Relaxed surfaces of Zr3GeC2 (P63/mmc)

Miller indices refer to the conventional cell with roughly a = 3.3 Å, c = 18.9 Å. A slab's termination, or an adsorbate's site, needn't be the most stable one. Unless it was free, the lattice is the bulk crystal's, which may come from another functional.

A (10-10) slab (16 C, 8 Ge and 24 Zr atoms), relaxed in r2SCAN:
48
Lattice="3.3561 0 0 0 18.9802 0 0 0 29.5322" pbc="T T F"
Ge 0 4.745 7.479
Zr 1.678 2.722 8.576
Zr 1.678 6.768 8.576
C 0 1.564 9.507
C 0 7.927 9.507
Ge 1.678 4.745 10.36
Zr 1.678 0.185 10.541
Zr 1.678 9.305 10.541
C 0 10.73 11.334
C 0 17.741 11.334
Zr 0 2.74 11.503
Zr 0 6.75 11.503
Zr 1.678 11.975 12.208
Zr 1.678 16.495 12.208
C 1.678 1.496 12.406
C 1.678 7.994 12.406
Ge 0 14.235 12.924
Zr 0 0.068 13.358
Zr 0 9.422 13.358
Ge 0 4.745 13.484
C 1.678 10.895 14.202
C 1.678 17.576 14.202
Zr 1.678 2.656 14.435
Zr 1.678 6.834 14.435
Zr 0 12.146 15.097
Zr 0 16.324 15.097
C 0 1.404 15.33
C 0 8.086 15.33
Ge 1.678 14.235 16.048
Zr 1.678 9.558 16.174
Zr 1.678 18.912 16.174
Ge 1.678 4.745 16.608
C 0 10.986 17.126
C 0 17.484 17.126
Zr 0 2.485 17.324
Zr 0 7.005 17.324
Zr 1.678 12.23 18.029
Zr 1.678 16.24 18.029
C 1.678 1.24 18.198
C 1.678 8.251 18.198
Zr 0 9.675 18.992
Zr 0 18.795 18.992
Ge 0 14.235 19.172
C 1.678 11.054 20.025
C 1.678 17.417 20.025
Zr 0 12.212 20.956
Zr 0 16.258 20.956
Ge 1.678 14.235 22.054

A (0001) slab (8 C, 4 Ge and 12 Zr atoms), relaxed in r2SCAN with the first 10 atoms held:
24
Lattice="3.3561 0 0 0 5.8129 0 0 0 31.8307" pbc="T T F"
Zr 1.678 0.969 12.691
Zr 0 3.875 12.691
Ge 0 0 14.841
Ge 1.678 2.906 14.841
Zr 1.678 0.969 16.99
Zr 0 3.875 16.99
C 0 1.938 18.184
C 1.678 4.844 18.184
Zr 0 0 19.586
Zr 1.678 2.906 19.586
Zr 0 1.938 7.542
Zr 1.678 4.845 7.543
C 1.678 0.969 8.671
C 0 3.876 8.671
Zr 0 0.001 10.109
Zr 1.678 2.907 10.109
C 0 1.938 11.509
C 1.678 4.844 11.509
C 1.678 0.976 21.028
C 0 3.865 20.953
Zr 1.678 4.828 22.132
Zr 0 1.987 22.222
Ge 1.678 2.841 24.397
Ge 0 4.707 24.517

A (10-11) slab (16 C, 8 Ge and 24 Zr atoms), relaxed in r2SCAN with the first 26 atoms held:
48
Lattice="3.3561 0 0 1.678 19.2014 0 0 0 29.5182" pbc="T T F"
C 1.678 0.652 11.782
Ge 1.678 13.631 11.809
C 3.356 10.18 12.261
Zr 1.678 18.322 12.528
C 1.678 7.262 12.794
Ge 3.356 3.811 13.246
C 3.356 16.789 13.273
Zr 1.678 11.213 13.399
Zr 1.678 1.539 13.878
Zr 3.356 8.501 13.964
Zr 1.678 15.463 14.05
Zr 1.678 5.789 14.529
C 3.356 0.213 14.655
Ge 3.356 13.191 14.682
C 1.678 9.74 15.134
Zr 3.356 17.882 15.401
C 3.356 6.822 15.667
Ge 1.678 3.371 16.119
C 1.678 16.349 16.146
Zr 3.356 10.773 16.272
Zr 3.356 1.099 16.751
Zr 1.678 8.061 16.837
Zr 3.356 15.023 16.923
Zr 3.356 5.349 17.402
C 3.356 18.974 17.528
Ge 1.678 12.751 17.555
Ge 3.356 4.693 7.636
Zr 1.679 2.452 8.253
C 3.356 1.126 8.918
Zr 1.678 6.645 8.896
Zr 3.356 18.81 9.769
C 3.356 7.702 9.936
Ge 1.678 4.274 10.309
C 1.678 17.273 10.394
Zr 3.357 2.016 11.059
Zr 1.678 8.908 11.201
Zr 3.356 15.955 11.173
Zr 3.355 6.196 11.693
C 3.356 9.313 18.022
Zr 1.678 17.417 18.172
C 1.678 6.404 18.529
Zr 1.679 10.434 19.13
C 3.356 15.854 19.05
Zr 3.356 7.684 19.573
Zr 1.678 14.517 19.708
Ge 3.356 12.357 20.805
C 1.679 8.869 20.896
Zr 3.357 9.868 21.843

A (20-21) slab (32 C, 16 Ge and 48 Zr atoms), relaxed in r2SCAN with the first 60 atoms held:
96
Lattice="3.3561 0 0 1.678 38.0715 0 0 0 30.5332" pbc="T T F"
C 3.356 10.564 11.833
Ge 1.678 23.434 11.847
Zr 3.356 35.114 11.77
C 1.678 1.028 12.075
Zr 1.678 28.165 12.209
C 3.356 17.231 12.344
C 1.678 7.695 12.585
Zr 3.356 21.217 12.649
Ge 1.678 32.896 12.571
Zr 1.678 11.681 12.89
Zr 1.678 37.628 12.934
Zr 3.356 25.503 12.977
Zr 1.678 15.967 13.219
Ge 3.356 4.287 13.296
C 3.356 29.489 13.282
C 1.678 19.953 13.524
Zr 3.356 9.019 13.658
C 3.356 36.156 13.793
Ge 3.356 13.75 14.02
C 1.678 26.62 14.034
Zr 1.678 2.07 14.098
Zr 1.678 30.605 14.339
Zr 1.678 6.357 14.426
Zr 3.356 18.481 14.383
C 1.678 10.342 14.731
Ge 3.356 23.212 14.745
Zr 1.678 34.892 14.667
C 3.356 0.806 14.973
Zr 3.356 27.943 15.107
C 1.678 17.009 15.242
C 3.356 7.473 15.483
Zr 1.678 20.995 15.547
Ge 3.356 32.675 15.469
Zr 3.356 11.459 15.788
Zr 3.356 37.406 15.832
Zr 1.678 25.281 15.875
Zr 3.356 15.745 16.116
Ge 1.678 4.066 16.194
C 1.678 29.267 16.18
C 3.356 19.731 16.422
Zr 1.678 8.797 16.556
C 1.678 35.934 16.691
Ge 1.678 13.528 16.918
C 3.356 26.398 16.932
Zr 3.356 1.848 16.996
Zr 3.356 30.384 17.237
Zr 3.356 6.135 17.324
Zr 1.678 18.259 17.281
C 3.356 10.121 17.629
Ge 1.678 22.99 17.643
Zr 3.356 34.67 17.565
C 1.678 0.584 17.871
Zr 1.678 27.722 18.005
C 3.356 16.787 18.14
C 1.678 7.251 18.381
Zr 3.356 20.773 18.445
Ge 1.678 32.453 18.367
Zr 1.678 11.237 18.686
Zr 1.678 37.184 18.73
Zr 3.356 25.06 18.773
Ge 3.356 4.724 7.654
Zr 1.678 2.524 8.423
Zr 1.678 6.779 8.749
Ge 3.356 23.63 9.11
C 3.356 1.253 9.184
C 3.356 7.92 9.697
Zr 1.678 21.447 9.867
Zr 1.678 25.675 10.176
Zr 3.356 37.881 10.155
Ge 1.678 4.517 10.324
C 3.356 20.158 10.613
Zr 1.678 9.194 10.871
C 1.678 36.39 10.897
C 3.356 26.86 11.097
Zr 3.356 2.326 11.248
Zr 3.356 6.54 11.569
Zr 1.678 18.719 11.592
Zr 1.678 15.487 18.969
C 3.356 29.059 19.091
Zr 3.356 8.603 19.349
C 1.678 19.502 19.309
C 3.356 35.676 19.65
C 1.678 26.196 19.817
Ge 3.356 13.285 19.897
Zr 3.356 18.005 20.06
Zr 1.678 30.259 20.112
Zr 1.678 34.367 20.387
C 1.678 9.865 20.541
Zr 3.356 27.551 20.76
C 1.678 16.57 21.029
Zr 3.356 11.012 21.483
Ge 3.356 32.299 21.64
Zr 3.356 15.296 21.786
C 1.678 28.832 21.991
Ge 1.678 13.089 22.544
Zr 3.356 29.897 22.862

A (0001) slab (16 C, 8 Ge and 24 Zr atoms), relaxed in r2SCAN:
48
Lattice="3.3561 0 0 0 11.6257 0 0 0 33.9802" pbc="T T F"
Ge 1.678 9.841 7.314
Ge 0 0.061 7.468
Zr 1.678 0.859 9.643
Zr 1.678 6.723 9.649
Zr 0 3.814 9.663
Zr 0 9.666 9.706
C 0 1.906 10.806
C 1.678 4.78 10.795
C 0 7.669 10.784
C 1.678 10.621 10.887
Zr 1.678 2.847 12.233
Zr 0 5.758 12.234
Zr 1.678 8.665 12.249
Zr 0 11.582 12.25
C 0 3.822 13.637
C 1.678 6.729 13.639
C 0 9.632 13.648
C 1.678 0.92 13.655
Zr 0 1.891 14.834
Zr 1.678 4.79 14.823
Zr 0 7.692 14.827
Zr 1.678 10.605 14.833
Ge 1.678 2.861 16.99
Ge 0 5.758 16.985
Ge 1.678 8.673 16.99
Ge 0 11.57 16.996
Zr 1.678 4.792 19.147
Zr 0 7.704 19.146
Zr 0 1.879 19.153
Zr 1.678 10.603 19.157
C 1.678 0.916 20.341
C 0 3.819 20.332
C 1.678 6.733 20.325
C 0 9.634 20.343
Zr 1.678 2.852 21.731
Zr 0 5.769 21.73
Zr 1.678 8.66 21.747
Zr 0 11.571 21.746
C 1.678 4.808 23.094
C 0 1.856 23.196
C 0 7.719 23.174
C 1.678 10.593 23.185
Zr 1.678 0.911 24.332
Zr 0 3.853 24.274
Zr 1.678 6.671 24.338
Zr 0 9.627 24.317
Ge 0 5.874 26.512
Ge 1.678 4.028 26.666
